Relaxed structures from a DFT study of these cases:
- tricarbonyl(cycloheptatriene)molybdenum adsorbed on a full inhibitor layer of trimethoxy(propyl)silane (bound by Si(nPr)(OMe)3 → SiC5H13O2* + CH2O* + ½ H2; 2.0 per nm²) on bare W(110)
- the reaction Mo(cht)(CO)3 → Mo(cht)(CO)2* + CO* (Mo(cht)(CO)3 = tricarbonyl(cycloheptatriene)molybdenum) at a full inhibitor layer of trimethoxy(propyl)silane (bound by Si(nPr)(OMe)3 → SiC5H13O2* + CH2O* + ½ H2; 2.0 per nm²) on bare W(110)
- the reaction Mo(cht)(CO)3 → C10H7MoO3* + H* (by C-H scission; Mo(cht)(CO)3 = tricarbonyl(cycloheptatriene)molybdenum) at a full inhibitor layer of trimethoxy(propyl)silane (bound by Si(nPr)(OMe)3 → SiC5H13O2* + CH2O* + ½ H2; 2.0 per nm²) on bare W(110)
- the reaction [CH2O]* + Mo(cht)(CO)3 → [CH2O]Mo(cht)(CO)2* + CO (Mo(cht)(CO)3 = tricarbonyl(cycloheptatriene)molybdenum) at a full inhibitor layer of trimethoxy(propyl)silane (bound by Si(nPr)(OMe)3 → SiC5H13O2* + CH2O* + ½ H2; 2.0 per nm²) on bare W(110)
- tricarbonyl(cycloheptatriene)molybdenum adsorbed on a full inhibitor layer of trimethoxy(propyl)silane (bound by Si(nPr)(OMe)3 → SiC5H13O2* + CH2O* + ½ H2; 2.0 per nm²), less one molecule per cell, on bare W(110)
- the reaction Mo(cht)(CO)3 → C10H7MoO3* + H* (by C-H scission; Mo(cht)(CO)3 = tricarbonyl(cycloheptatriene)molybdenum) at a full inhibitor layer of trimethoxy(propyl)silane (bound by Si(nPr)(OMe)3 → SiC5H13O2* + CH2O* + ½ H2; 2.0 per nm²), less one molecule per cell, on bare W(110)

They can include metastable forms and reference structures, such as a clean host or a free molecule. Learned potentials proposed many of the starting structures, and made any amorphous part.

A slab (C28H53MoO12Si3W84), relaxed in r2SCAN+rVV10 with the first 42 atoms held:
181
Lattice="12.9382 0 0 -5.9863 11.47 0 0 0 32.5" pbc="T T F"
W 3.862 0.273 6
W 11.586 0.819 6
W 6.373 1.365 6
W 1.159 1.912 6
W 8.883 2.458 6
W 3.669 3.004 6
W -1.545 3.55 6
W 6.179 4.096 6
W 0.965 4.643 6
W 8.69 5.189 6
W 3.476 5.735 6
W -1.738 6.281 6
W 5.986 6.827 6
W 0.772 7.374 6
W 8.497 7.92 6
W 3.283 8.466 6
W -1.931 9.012 6
W 5.793 9.558 6
W 0.579 10.104 6
W -4.635 10.651 6
W 3.09 11.197 6
W 0 0 8.235
W 7.724 0.546 8.235
W 2.51 1.092 8.235
W 10.235 1.639 8.235
W 5.021 2.185 8.235
W -0.193 2.731 8.235
W 7.531 3.277 8.235
W 2.317 3.823 8.235
W 10.042 4.37 8.235
W 4.828 4.916 8.235
W -0.386 5.462 8.235
W 7.338 6.008 8.235
W 2.124 6.554 8.235
W -3.09 7.101 8.235
W 4.635 7.647 8.235
W -0.579 8.193 8.235
W 7.145 8.739 8.235
W 1.931 9.285 8.235
W -3.283 9.832 8.235
W 4.441 10.378 8.235
W -0.772 10.924 8.235
W 0.949 4.639 10.44
W 0.806 7.384 10.444
W -4.621 10.642 10.413
W 3.871 0.274 10.488
W 11.591 0.811 10.457
W 6.371 1.364 10.487
W 1.153 1.922 10.479
W 8.867 2.465 10.479
W 3.665 2.985 10.473
W -1.553 3.522 10.486
W 6.173 4.103 10.485
W 8.692 5.188 10.489
W 3.482 5.734 10.468
W -1.739 6.276 10.467
W 5.978 6.834 10.464
W 8.498 7.902 10.482
W 3.295 8.494 10.496
W -1.926 9.003 10.467
W 5.786 9.557 10.464
W 0.58 10.11 10.491
W 3.08 11.207 10.503
W 7.708 0.512 12.64
W 10.097 4.415 12.64
W 4.819 4.924 12.594
W -0.373 5.411 12.605
W 2.133 6.537 12.583
W -0.539 8.132 12.591
W 7.182 8.745 12.614
W -3.306 9.825 12.626
W 6.964 11.398 12.567
W 2.451 1.074 12.675
W 10.19 1.626 12.742
W 4.992 2.175 12.707
W -0.217 2.738 12.682
W 7.485 3.28 12.667
W 2.312 3.803 12.714
W 7.35 6.027 12.718
W -3.048 7.169 12.72
W 4.591 7.619 12.695
W 1.933 9.288 12.745
W -0.795 10.928 12.673
W 4.454 10.398 12.788
H 1.381 5.216 13.741
O 11.683 1.883 14.332
C -1.947 8.56 14.337
O -2.053 10 14.288
C 11.742 0.454 14.382
O 8.538 6.55 14.411
C 7.413 7.381 14.487
H -0.085 0.193 14.551
H -0.833 8.343 14.573
H 7.685 8.472 14.655
O 2.541 1.05 14.897
Si 3.003 2.727 14.854
Si 9.256 2.693 14.85
O 7.627 3.226 14.868
O 10.016 4.231 14.857
O 4.393 7.627 14.922
Si 3.822 9.253 14.911
O 4.715 2.413 14.953
O 2.1 9.025 15.012
H -2.466 8.166 15.217
H 11.273 0.094 15.293
H -1.561 5.68 15.314
H 6.72 7.066 15.269
H 6.168 4.514 15.473
H 2.788 6.468 15.542
H -4.289 10.772 15.535
H 4.375 5.683 15.566
H 0.296 9.783 15.648
H 4.816 0.45 15.657
H 6.325 1.387 15.688
C -1.964 4.772 15.768
C 3.85 6.62 15.765
H 1.647 10.914 15.772
C 5.251 1.431 15.859
H -1.148 4.063 15.934
C 7.111 4.124 15.856
C 1.354 9.866 15.9
C 2.033 0.251 15.957
H 7.813 4.944 16.019
H 6.407 9.859 16.099
H 1.193 0.753 16.449
H 1.239 3.048 16.392
H 2.22 4.471 16.381
H 10.346 1.264 16.52
C 2.283 3.383 16.484
H -0.322 7.627 16.468
H 8.61 1.246 16.632
C 9.475 1.922 16.559
H 2.821 0.056 16.689
H -2.455 5.021 16.71
C 4.31 9.753 16.671
H 6.939 3.568 16.78
H 3.983 6.913 16.811
H 5.049 1.726 16.889
H 1.524 9.551 16.931
H 4.019 10.787 16.87
C 5.804 9.557 16.964
H 6.006 8.489 17.095
H 1.435 6.449 17.435
C -0.532 7.174 17.429
H -2.444 8.153 17.42
H 3.721 9.161 17.382
H 4.798 3.89 17.479
H 8.913 3.614 17.837
H 3.135 1.98 17.923
C 9.564 2.736 17.863
C 2.843 3.033 17.869
H 10.58 3.121 17.981
C 0.513 6.469 18.006
C -1.835 7.464 17.994
H 6.126 11.401 18.057
C 4.025 3.914 18.25
C 6.266 10.324 18.197
H 3.71 4.957 18.355
H 7.325 10.152 18.409
O -0.31 11.056 18.425
H 2.052 3.155 18.619
C -0.281 9.972 18.847
H 8.169 1.526 19.003
H 9.843 0.994 19.129
C 9.202 1.878 19.071
H 5.689 10.032 19.077
H 4.478 3.605 19.194
C -2.343 7.078 19.228
C 0.566 5.811 19.285
H -3.317 7.486 19.476
Mo -0.13 8.156 19.523
H 1.534 5.42 19.569
C 1.733 8.7 19.787
O 2.826 9.074 19.877
H 9.31 2.434 20.005
C -1.76 6.243 20.228
C -0.438 5.76 20.261
H -2.33 6.134 21.141
H -0.144 5.285 21.191
C -0.53 8.927 21.322
O -0.752 9.394 22.348

A slab (C18H45O9Si3W84), relaxed in r2SCAN+rVV10 with the first 42 atoms held:
159
Lattice="12.9382 0 0 -5.9863 11.47 0 0 0 27.5" pbc="T T F"
W 3.862 0.273 6
W 11.586 0.819 6
W 6.373 1.365 6
W 1.159 1.912 6
W 8.883 2.458 6
W 3.669 3.004 6
W -1.545 3.55 6
W 6.179 4.096 6
W 0.965 4.643 6
W 8.69 5.189 6
W 3.476 5.735 6
W -1.738 6.281 6
W 5.986 6.827 6
W 0.772 7.374 6
W 8.497 7.92 6
W 3.283 8.466 6
W -1.931 9.012 6
W 5.793 9.558 6
W 0.579 10.104 6
W -4.635 10.651 6
W 3.09 11.197 6
W 0 0 8.235
W 7.724 0.546 8.235
W 2.51 1.092 8.235
W 10.235 1.639 8.235
W 5.021 2.185 8.235
W -0.193 2.731 8.235
W 7.531 3.277 8.235
W 2.317 3.823 8.235
W 10.042 4.37 8.235
W 4.828 4.916 8.235
W -0.386 5.462 8.235
W 7.338 6.008 8.235
W 2.124 6.554 8.235
W -3.09 7.101 8.235
W 4.635 7.647 8.235
W -0.579 8.193 8.235
W 7.145 8.739 8.235
W 1.931 9.285 8.235
W -3.283 9.832 8.235
W 4.441 10.378 8.235
W -0.772 10.924 8.235
W 0.952 4.639 10.436
W 0.803 7.381 10.444
W -4.622 10.643 10.414
W 3.872 0.273 10.487
W 11.589 0.812 10.457
W 6.374 1.363 10.485
W 1.151 1.922 10.477
W 8.87 2.466 10.478
W 3.668 2.986 10.473
W -1.552 3.525 10.49
W 6.175 4.102 10.485
W 8.691 5.19 10.488
W 3.482 5.731 10.467
W -1.741 6.28 10.462
W 5.976 6.833 10.468
W 8.496 7.905 10.482
W 3.294 8.493 10.498
W -1.929 9.003 10.471
W 5.784 9.558 10.465
W 0.579 10.108 10.492
W 3.08 11.208 10.503
W 7.713 0.512 12.638
W 10.096 4.425 12.637
W 4.808 4.92 12.603
W -0.352 5.422 12.595
W 2.119 6.518 12.573
W -0.54 8.119 12.599
W 7.176 8.747 12.614
W -3.306 9.83 12.628
W 6.965 11.405 12.564
W 2.459 1.074 12.676
W 10.201 1.633 12.745
W 4.998 2.169 12.704
W -0.2 2.758 12.686
W 7.492 3.282 12.665
W 2.319 3.812 12.684
W 7.346 6.023 12.713
W -3.055 7.171 12.729
W 4.59 7.624 12.693
W 1.93 9.292 12.743
W -0.792 10.92 12.673
W 4.451 10.404 12.791
O 11.691 1.899 14.338
O -2.042 9.982 14.284
C 11.74 0.469 14.378
O 8.526 6.556 14.411
C -1.949 8.536 14.354
H -0.087 0.198 14.539
C 7.398 7.383 14.483
H -0.842 8.306 14.598
H 7.669 8.475 14.653
Si 9.267 2.712 14.838
Si 3.009 2.751 14.833
O 2.555 1.064 14.894
O 7.633 3.229 14.875
O 10.021 4.257 14.869
O 4.381 7.629 14.925
Si 3.812 9.255 14.905
O 4.724 2.424 14.957
O 2.094 9.011 15.015
H -2.469 8.168 15.244
H 11.274 0.106 15.289
H -1.508 5.669 15.301
H 6.703 7.066 15.262
H 6.177 4.525 15.468
H 2.756 6.486 15.537
H -4.3 10.795 15.52
H 4.814 0.453 15.629
H 4.335 5.683 15.56
H 0.264 9.688 15.648
H 6.329 1.384 15.67
C 5.255 1.429 15.844
C -1.935 4.777 15.765
C 3.82 6.624 15.761
H 1.576 10.858 15.825
C 2.017 0.276 15.943
H -1.14 4.045 15.929
C 7.119 4.136 15.853
C 1.314 9.798 15.916
H 7.822 4.958 16.01
H 6.386 9.869 16.079
H 1.169 0.783 16.415
H 1.247 3.051 16.373
H 2.208 4.488 16.371
H 10.359 1.273 16.506
C 9.489 1.93 16.547
C 2.286 3.4 16.469
H 8.622 1.255 16.614
H 2.785 0.08 16.696
H -2.412 5.046 16.71
C 4.299 9.758 16.671
H 6.947 3.589 16.783
H 3.952 6.911 16.809
H 5.056 1.714 16.881
H 1.482 9.459 16.941
H 4.006 10.793 16.865
C 5.795 9.568 16.952
H 6.004 8.501 17.082
H 4.814 3.872 17.443
H 3.715 9.16 17.383
C 9.579 2.743 17.849
H 8.925 3.618 17.824
H 3.119 1.99 17.905
C 2.848 3.048 17.851
H 10.594 3.13 17.96
H 6.129 11.416 18.033
C 4.049 3.909 18.222
C 6.276 10.341 18.174
H 3.75 4.954 18.33
H 7.339 10.173 18.368
H 2.069 3.189 18.609
H 8.197 1.534 19.003
H 9.876 1.008 19.117
C 9.23 1.889 19.064
H 5.719 10.049 19.068
H 4.505 3.593 19.163
H 9.341 2.446 19.997

A slab (C28H53MoO12Si3W84, net moment 1 μB), relaxed in r2SCAN+rVV10 with the first 42 atoms held:
181
Lattice="12.9382 0 0 -5.9863 11.47 0 0 0 32.5" pbc="T T F"
W 3.862 0.273 6
W 11.586 0.819 6
W 6.373 1.365 6
W 1.159 1.912 6
W 8.883 2.458 6
W 3.669 3.004 6
W -1.545 3.55 6
W 6.179 4.096 6
W 0.965 4.643 6
W 8.69 5.189 6
W 3.476 5.735 6
W -1.738 6.281 6
W 5.986 6.827 6
W 0.772 7.374 6
W 8.497 7.92 6
W 3.283 8.466 6
W -1.931 9.012 6
W 5.793 9.558 6
W 0.579 10.104 6
W -4.635 10.651 6
W 3.09 11.197 6
W 0 0 8.235
W 7.724 0.546 8.235
W 2.51 1.092 8.235
W 10.235 1.639 8.235
W 5.021 2.185 8.235
W -0.193 2.731 8.235
W 7.531 3.277 8.235
W 2.317 3.823 8.235
W 10.042 4.37 8.235
W 4.828 4.916 8.235
W -0.386 5.462 8.235
W 7.338 6.008 8.235
W 2.124 6.554 8.235
W -3.09 7.101 8.235
W 4.635 7.647 8.235
W -0.579 8.193 8.235
W 7.145 8.739 8.235
W 1.931 9.285 8.235
W -3.283 9.832 8.235
W 4.441 10.378 8.235
W -0.772 10.924 8.235
W 0.949 4.639 10.439
W 0.806 7.384 10.444
W -4.621 10.642 10.413
W 3.87 0.273 10.488
W 11.591 0.811 10.456
W 6.371 1.363 10.487
W 1.153 1.922 10.479
W 8.867 2.465 10.478
W 3.666 2.985 10.473
W -1.553 3.522 10.486
W 6.172 4.103 10.485
W 8.692 5.188 10.489
W 3.481 5.734 10.468
W -1.74 6.276 10.467
W 5.978 6.834 10.464
W 8.498 7.902 10.482
W 3.295 8.494 10.495
W -1.926 9.003 10.469
W 5.787 9.557 10.464
W 0.58 10.11 10.491
W 3.079 11.207 10.503
W 7.708 0.513 12.64
W 10.097 4.414 12.64
W 4.819 4.924 12.594
W -0.373 5.411 12.605
W 2.133 6.538 12.583
W -0.54 8.13 12.594
W 7.182 8.744 12.615
W -3.306 9.825 12.626
W 6.964 11.397 12.567
W 2.451 1.074 12.675
W 10.19 1.624 12.741
W 4.991 2.175 12.706
W -0.217 2.739 12.681
W 7.484 3.28 12.665
W 2.311 3.804 12.712
W 7.351 6.027 12.719
W -3.047 7.169 12.724
W 4.592 7.62 12.693
W 1.933 9.287 12.743
W -0.795 10.927 12.673
W 4.453 10.398 12.79
H 1.381 5.217 13.74
O 11.682 1.883 14.332
C -1.945 8.558 14.346
O -2.051 9.999 14.288
C 11.742 0.454 14.382
O 8.538 6.551 14.415
H -0.084 0.194 14.548
C 7.412 7.382 14.488
H -0.833 8.34 14.584
H 7.683 8.473 14.657
Si 9.251 2.685 14.846
O 2.538 1.056 14.897
Si 2.998 2.732 14.852
O 7.623 3.22 14.869
O 10.012 4.224 14.858
O 4.399 7.63 14.918
Si 3.82 9.254 14.912
O 4.71 2.42 14.953
O 2.098 9.02 15.018
H -2.467 8.172 15.227
H 11.274 0.094 15.293
H -1.564 5.666 15.326
H 6.718 7.066 15.269
H 6.17 4.514 15.47
H 4.39 5.679 15.538
H -4.279 10.773 15.54
H 4.818 0.451 15.637
H 2.805 6.467 15.558
H 6.316 1.405 15.711
H 0.287 9.751 15.666
H 1.61 10.919 15.728
C -1.961 4.749 15.768
C 3.872 6.615 15.76
C 5.238 1.434 15.858
H -1.142 4.039 15.914
C 7.111 4.123 15.853
C 1.346 9.868 15.894
C 2.035 0.256 15.959
H 7.816 4.942 16.013
H 6.399 9.872 16.107
H 1.19 0.753 16.448
H 1.232 3.049 16.387
H 2.2 4.481 16.366
H 10.348 1.26 16.515
C 2.273 3.394 16.479
H -0.19 7.485 16.504
H 8.612 1.224 16.618
C 9.471 1.909 16.554
H 2.823 0.07 16.693
H -2.443 4.979 16.718
C 4.302 9.748 16.677
H 6.938 3.571 16.779
H 4.031 6.895 16.806
H 5.008 1.714 16.886
H 1.541 9.59 16.932
H 3.999 10.777 16.884
C 5.798 9.566 16.971
H 6.011 8.5 17.103
H -2.364 7.776 17.419
H 3.717 9.143 17.382
H 4.806 3.852 17.467
H 1.697 6.586 17.54
C -0.349 7.061 17.489
H 8.898 3.597 17.833
H 3.091 2.004 17.948
C 9.546 2.717 17.862
C 2.826 3.062 17.871
H 10.562 3.098 17.994
C -1.672 7.215 18.037
C 0.776 6.521 18.107
H 6.101 11.413 18.064
C 4.029 3.922 18.231
C 6.253 10.338 18.204
H 3.742 4.976 18.298
O -0.576 10.995 18.306
H 7.314 10.177 18.415
H 2.04 3.224 18.618
C -0.423 9.941 18.77
H 8.137 1.502 18.979
H 9.808 0.969 19.127
C 9.169 1.854 19.063
H 5.68 10.041 19.085
H 4.467 3.632 19.188
C -2.143 6.833 19.292
C 0.895 5.939 19.414
H -3.163 7.125 19.514
Mo -0.085 8.194 19.544
H 1.901 5.672 19.713
C 1.698 8.951 19.833
O 2.742 9.443 19.94
H 9.263 2.406 20.001
C -1.469 6.128 20.331
C -0.094 5.811 20.395
H -2.033 5.984 21.243
H 0.247 5.419 21.347
C -0.631 9.004 21.278
O -0.946 9.49 22.272

A slab (C18H45O9Si3W84), relaxed in r2SCAN+rVV10 with the first 42 atoms held:
159
Lattice="12.9382 0 0 -5.9863 11.47 0 0 0 27.5" pbc="T T F"
W 3.862 0.273 6
W 11.586 0.819 6
W 6.373 1.365 6
W 1.159 1.912 6
W 8.883 2.458 6
W 3.669 3.004 6
W -1.545 3.55 6
W 6.179 4.096 6
W 0.965 4.643 6
W 8.69 5.189 6
W 3.476 5.735 6
W -1.738 6.281 6
W 5.986 6.827 6
W 0.772 7.374 6
W 8.497 7.92 6
W 3.283 8.466 6
W -1.931 9.012 6
W 5.793 9.558 6
W 0.579 10.104 6
W -4.635 10.651 6
W 3.09 11.197 6
W 0 0 8.235
W 7.724 0.546 8.235
W 2.51 1.092 8.235
W 10.235 1.639 8.235
W 5.021 2.185 8.235
W -0.193 2.731 8.235
W 7.531 3.277 8.235
W 2.317 3.823 8.235
W 10.042 4.37 8.235
W 4.828 4.916 8.235
W -0.386 5.462 8.235
W 7.338 6.008 8.235
W 2.124 6.554 8.235
W -3.09 7.101 8.235
W 4.635 7.647 8.235
W -0.579 8.193 8.235
W 7.145 8.739 8.235
W 1.931 9.285 8.235
W -3.283 9.832 8.235
W 4.441 10.378 8.235
W -0.772 10.924 8.235
W 0.951 4.64 10.439
W -4.624 10.657 10.408
W 3.876 0.277 10.488
W 11.591 0.817 10.457
W 6.373 1.362 10.482
W 1.154 1.924 10.486
W 8.874 2.471 10.473
W 3.665 2.978 10.48
W -1.549 3.53 10.498
W 6.174 4.097 10.482
W 8.695 5.19 10.491
W 3.479 5.728 10.47
W -1.737 6.279 10.472
W 5.977 6.829 10.457
W 0.792 7.376 10.46
W 8.499 7.902 10.473
W 3.291 8.491 10.497
W -1.916 8.999 10.471
W 5.782 9.558 10.46
W 0.58 10.102 10.497
W 3.082 11.21 10.492
W 7.722 0.506 12.633
W 4.805 4.92 12.595
W -0.36 5.447 12.608
W 2.106 6.524 12.577
W 7.145 8.732 12.602
W -3.339 9.834 12.564
W 6.961 11.416 12.562
W 2.469 1.045 12.712
W 10.199 1.632 12.727
W 5.001 2.148 12.704
W -0.193 2.756 12.695
W 7.487 3.284 12.656
W 2.312 3.807 12.685
W 10.093 4.424 12.655
W 7.348 6.024 12.7
W -3.063 7.18 12.728
W 4.602 7.614 12.689
W -0.553 8.143 12.657
W 1.978 9.298 12.737
W -0.746 10.894 12.682
W 4.46 10.411 12.785
O 11.671 1.887 14.325
C -2.365 8.817 14.35
O -1.035 9.365 14.283
C 11.699 0.454 14.372
O 8.532 6.559 14.398
H 12.814 0.171 14.517
C 7.41 7.393 14.474
H 7.681 8.481 14.647
H -3.044 9.727 14.572
Si 9.193 2.696 14.811
Si 3.063 2.801 14.833
O 4.768 2.405 14.932
O 7.57 3.235 14.883
O 9.977 4.221 14.889
O 4.432 7.609 14.916
Si 3.865 9.238 14.903
O 2.564 1.134 14.973
O 2.158 8.992 15.036
H -2.485 8.197 15.243
H 11.263 0.118 15.308
H 6.271 4.756 15.276
H 6.717 7.077 15.255
H -0.991 4.235 15.542
H 4.295 5.65 15.491
H 4.832 0.421 15.569
H 2.774 6.555 15.583
H 6.35 1.345 15.666
H -1.903 5.753 15.723
C 5.271 1.392 15.813
C 7.066 4.218 15.795
C -1.962 4.667 15.805
C 3.855 6.614 15.752
H -4.339 10.974 15.793
H 0.349 9.485 15.851
H 1.564 10.776 15.935
C 1.827 0.555 16.032
C 1.399 9.695 16.025
H 6.481 9.871 16.029
H 7.857 4.918 16.07
H 0.861 1.055 16.169
H 2.244 4.595 16.236
H 9.206 0.825 16.314
C 9.506 1.864 16.478
C 2.526 3.57 16.492
H 10.593 1.836 16.623
H 6.663 3.715 16.674
C 4.41 9.722 16.663
H 5.043 1.657 16.848
H 1.573 3.089 16.752
H -2.242 4.38 16.821
H 4.062 6.855 16.8
C 5.913 9.542 16.907
H 4.126 10.751 16.894
H 2.398 0.624 16.963
H 6.138 8.476 17.012
H 1.698 9.359 17.021
H 4.437 3.958 17.426
H 3.851 9.106 17.38
H 7.746 2.22 17.673
C 3.445 3.591 17.714
C 8.827 2.359 17.758
H 8.982 3.434 17.897
H 6.245 11.374 18.016
H 3.596 2.575 18.094
C 6.404 10.298 18.136
H 7.469 10.134 18.316
H 2.739 5.486 18.496
C 2.891 4.46 18.839
H 9.156 0.537 18.887
C 9.328 1.611 18.99
H 5.859 9.987 19.031
H 10.403 1.758 19.123
H 1.924 4.083 19.179
H 3.563 4.488 19.7
H 8.826 1.948 19.899

A slab (C28H53MoO12Si3W84), relaxed in r2SCAN+rVV10 with the first 42 atoms held:
181
Lattice="12.9382 0 0 -5.9863 11.47 0 0 0 32.5" pbc="T T F"
W 3.862 0.273 6
W 11.586 0.819 6
W 6.373 1.365 6
W 1.159 1.912 6
W 8.883 2.458 6
W 3.669 3.004 6
W -1.545 3.55 6
W 6.179 4.096 6
W 0.965 4.643 6
W 8.69 5.189 6
W 3.476 5.735 6
W -1.738 6.281 6
W 5.986 6.827 6
W 0.772 7.374 6
W 8.497 7.92 6
W 3.283 8.466 6
W -1.931 9.012 6
W 5.793 9.558 6
W 0.579 10.104 6
W -4.635 10.651 6
W 3.09 11.197 6
W 0 0 8.235
W 7.724 0.546 8.235
W 2.51 1.092 8.235
W 10.235 1.639 8.235
W 5.021 2.185 8.235
W -0.193 2.731 8.235
W 7.531 3.277 8.235
W 2.317 3.823 8.235
W 10.042 4.37 8.235
W 4.828 4.916 8.235
W -0.386 5.462 8.235
W 7.338 6.008 8.235
W 2.124 6.554 8.235
W -3.09 7.101 8.235
W 4.635 7.647 8.235
W -0.579 8.193 8.235
W 7.145 8.739 8.235
W 1.931 9.285 8.235
W -3.283 9.832 8.235
W 4.441 10.378 8.235
W -0.772 10.924 8.235
W 0.953 4.651 10.444
W -1.934 9.012 10.441
W -4.623 10.646 10.418
W 3.869 0.268 10.495
W 11.591 0.811 10.459
W 6.381 1.378 10.462
W 1.158 1.911 10.48
W 8.873 2.466 10.467
W 3.664 2.981 10.471
W -1.547 3.52 10.478
W 6.171 4.101 10.48
W 8.686 5.186 10.472
W 3.484 5.728 10.462
W -1.728 6.291 10.471
W 5.972 6.833 10.464
W 0.795 7.382 10.475
W 8.502 7.918 10.483
W 3.278 8.476 10.518
W 5.781 9.555 10.462
W 0.57 10.089 10.508
W 3.082 11.206 10.489
W 7.731 0.523 12.628
W 2.311 3.8 12.648
W 10.068 4.384 12.634
W 4.798 4.929 12.593
W -0.395 5.383 12.588
W -3.124 7.07 12.648
W 7.178 8.742 12.599
W -0.733 10.982 12.623
W 6.983 11.391 12.57
W 2.462 1.032 12.714
W 10.206 1.632 12.725
W 5.004 2.172 12.706
W -0.192 2.746 12.682
W 7.488 3.283 12.653
W 7.294 6.02 12.703
W 2.115 6.513 12.694
W 4.585 7.615 12.699
W 1.964 9.335 12.748
W -3.269 9.803 12.715
W -0.549 8.111 12.768
W 4.477 10.413 12.78
O -1.444 9.64 14.047
C 0.513 7.142 14.106
O 11.685 1.87 14.309
C 11.7 0.435 14.371
O 8.604 6.576 14.368
H 12.81 0.147 14.517
C 7.467 7.387 14.467
H 7.729 8.478 14.631
Si 9.185 2.683 14.809
Si 3.059 2.844 14.811
O 9.968 4.213 14.838
O 1.376 6.579 14.837
C -2.703 9.534 14.779
O 4.759 2.448 14.91
O 7.568 3.236 14.877
O 4.434 7.672 14.911
Si 3.914 9.304 14.939
O 2.552 1.189 14.996
O 2.201 9.179 15.039
H 11.28 0.127 15.323
H 6.265 4.748 15.29
H 6.818 7.068 15.282
H -2.719 8.579 15.314
H 4.264 5.7 15.405
H -2.767 10.379 15.459
H 1.369 11.012 15.527
H 4.856 0.491 15.624
H -1.048 4.269 15.618
H -1.95 5.808 15.598
H 6.333 1.482 15.78
C 7.09 4.238 15.788
C -2.031 4.731 15.771
H -4.619 11.218 15.839
C 5.247 1.484 15.856
C 4.212 6.672 15.899
H 0.369 9.581 15.857
C 1.386 9.977 15.89
C 1.623 0.796 16
H 0.714 1.406 15.955
H 2.31 4.738 15.977
H 7.88 4.956 16.015
H 6.536 9.862 16.003
H 3.217 6.784 16.33
H 9.242 0.863 16.398
C 2.549 3.758 16.395
C 9.538 1.912 16.497
H 10.631 1.899 16.599
H 1.574 3.353 16.698
H 6.735 3.752 16.696
H 4.977 6.742 16.677
C 4.481 9.749 16.698
H 10.547 4.551 16.784
H 4.937 1.768 16.863
C 5.993 9.562 16.907
H 1.762 9.947 16.917
H 2.086 0.9 16.982
H 0.915 5.813 17.041
H 6.223 8.502 17.036
H 4.203 10.771 16.963
H 4.506 3.954 17.326
H 3.93 9.109 17.403
C 3.453 3.925 17.628
H 7.836 2.262 17.78
C 8.911 2.467 17.781
H 9.006 3.556 17.836
H 1.831 7.842 17.778
O 8.624 7.032 17.946
C 0.556 6.146 18.011
C -3.176 7.261 17.975
C -1.859 9.504 17.999
O -2.2 10.621 17.952
H 6.374 11.416 17.964
H -0.668 4.448 18.126
H 3.251 4.905 18.08
Mo -1.257 7.679 18.125
C 6.534 10.342 18.099
H 7.605 10.174 18.236
H 3.465 1.856 18.346
C 1.048 7.435 18.407
C -0.39 5.365 18.632
C 3.248 2.865 18.703
H 9.435 0.756 19.01
C 9.537 1.844 19.025
H 2.21 2.871 19.049
H 6.025 10.049 19.021
H 10.607 2.066 19.073
C 0.563 8.284 19.419
H 1.036 9.259 19.472
H 3.888 3.051 19.568
H 9.073 2.216 19.941
C -0.892 5.566 20.04
H -1.699 4.857 20.225
C -1.43 6.972 20.215
C -0.604 8.12 20.217
H -0.099 5.349 20.771
H -2.351 7.065 20.78
H -0.937 9.002 20.753
